Relaxed structures from a DFT study of the reaction Rh(acac)3* → Rh(CH3C(O)CHC(CH2)O)(acac)2* + H* on Rh(111) precovered with 2.5 CH3 per nm²

They can include metastable forms and reference structures, such as a clean host or a free molecule. Learned potentials proposed many of the starting structures, and made any amorphous part.

A slab (C4H12Rh100), relaxed in rev-vdW-DF2 with the first 50 atoms held:
116
Lattice="13.4753 0 0 -6.7377 11.67 0 0 0 27.5" pbc="T T F"
Rh 0 1.556 6
Rh 2.695 1.556 6
Rh 5.39 1.556 6
Rh 8.085 1.556 6
Rh 10.78 1.556 6
Rh -1.347 3.89 6
Rh 1.348 3.89 6
Rh 4.043 3.89 6
Rh 6.738 3.89 6
Rh 9.433 3.89 6
Rh -2.695 6.224 6
Rh 0 6.224 6
Rh 2.695 6.224 6
Rh 5.39 6.224 6
Rh 8.085 6.224 6
Rh -4.043 8.558 6
Rh -1.347 8.558 6
Rh 1.348 8.558 6
Rh 4.043 8.558 6
Rh 6.738 8.558 6
Rh -5.39 10.892 6
Rh -2.695 10.892 6
Rh 0 10.892 6
Rh 2.695 10.892 6
Rh 5.39 10.892 6
Rh 1.348 0.778 8.2
Rh 4.043 0.778 8.2
Rh 6.738 0.778 8.2
Rh 9.433 0.778 8.2
Rh 12.128 0.778 8.2
Rh 0 3.112 8.2
Rh 2.695 3.112 8.2
Rh 5.39 3.112 8.2
Rh 8.085 3.112 8.2
Rh 10.78 3.112 8.2
Rh -1.347 5.446 8.2
Rh 1.348 5.446 8.2
Rh 4.043 5.446 8.2
Rh 6.738 5.446 8.2
Rh 9.433 5.446 8.2
Rh -2.695 7.78 8.2
Rh 0 7.78 8.2
Rh 2.695 7.78 8.2
Rh 5.39 7.78 8.2
Rh 8.085 7.78 8.2
Rh -4.043 10.114 8.2
Rh -1.347 10.114 8.2
Rh 1.348 10.114 8.2
Rh 4.043 10.114 8.2
Rh 6.738 10.114 8.2
Rh 1.346 2.331 10.356
Rh 4.043 2.332 10.356
Rh 6.74 2.328 10.358
Rh 9.436 2.334 10.358
Rh 12.125 2.331 10.363
Rh -2.696 4.678 10.371
Rh -0.004 4.67 10.355
Rh 2.695 4.669 10.356
Rh 5.394 4.673 10.359
Rh 8.088 4.675 10.358
Rh -4.039 7.008 10.388
Rh -1.357 6.997 10.371
Rh 1.346 7.006 10.362
Rh 4.043 7.008 10.357
Rh 6.742 7.011 10.373
Rh -2.7 9.332 10.357
Rh -0.002 9.333 10.358
Rh 2.699 9.347 10.374
Rh 5.396 9.333 10.367
Rh 8.078 9.327 10.381
Rh -6.732 11.659 10.378
Rh -4.044 11.664 10.361
Rh -1.353 11.663 10.378
Rh 1.354 11.663 10.37
Rh 4.039 11.662 10.375
Rh 0.005 1.563 12.53
Rh 2.699 1.591 12.524
Rh 5.393 1.562 12.528
Rh 8.087 1.562 12.526
Rh 10.783 1.562 12.529
Rh -1.341 3.883 12.523
Rh 1.35 3.89 12.525
Rh 4.046 3.889 12.527
Rh 6.738 3.882 12.529
Rh 9.428 3.882 12.527
Rh 0.01 6.217 12.523
Rh 2.695 6.216 12.526
Rh 5.383 6.206 12.524
Rh 8.08 6.21 12.522
Rh -1.318 8.549 12.521
Rh 1.348 8.551 12.527
Rh 4.033 8.551 12.517
Rh 0.006 10.893 12.526
Rh 5.392 10.9 12.521
Rh -4.04 8.547 12.555
Rh -5.398 10.905 12.569
Rh -2.671 10.904 12.569
Rh -2.689 6.217 12.651
Rh 6.701 8.535 12.654
Rh 2.696 10.893 12.658
C -4.017 10.152 14.204
H -4.024 9.121 14.641
H -4.901 10.683 14.643
H -3.113 10.666 14.63
C -2.679 6.251 14.735
C 6.512 8.441 14.729
C 2.75 10.861 14.741
H 5.587 7.919 15.017
H 9.281 0.206 15.109
H -2.112 5.379 15.094
H 9.759 6.198 15.099
H -2.196 7.177 15.082
H 7.379 7.894 15.128
H 6.492 9.469 15.122
H 1.983 10.159 15.1
H 3.747 10.533 15.073
